Relaxed structures from a DFT study of the gas-phase abstraction TaF5 + CH3 → TaF4 + CH3F

They can include metastable forms and fragments. Learned potentials proposed many of the starting structures.

The reactants' complex (1 C, 5 F, 3 H and 1 Ta atoms, doublet), relaxed in ωB97X-D3(BJ):
10
pbc="F F F"
Ta 0.364 -0.193 1.012
F 1.494 -1.327 0.028
F -1.004 1.062 1.298
F -0.972 -1.503 0.838
F 1.462 1.235 0.479
F 0.953 -0.489 2.733
C -0.548 0.29 -1.521
H 0.161 -0.385 -2.009
H -0.34 1.364 -1.516
H -1.571 -0.053 -1.343
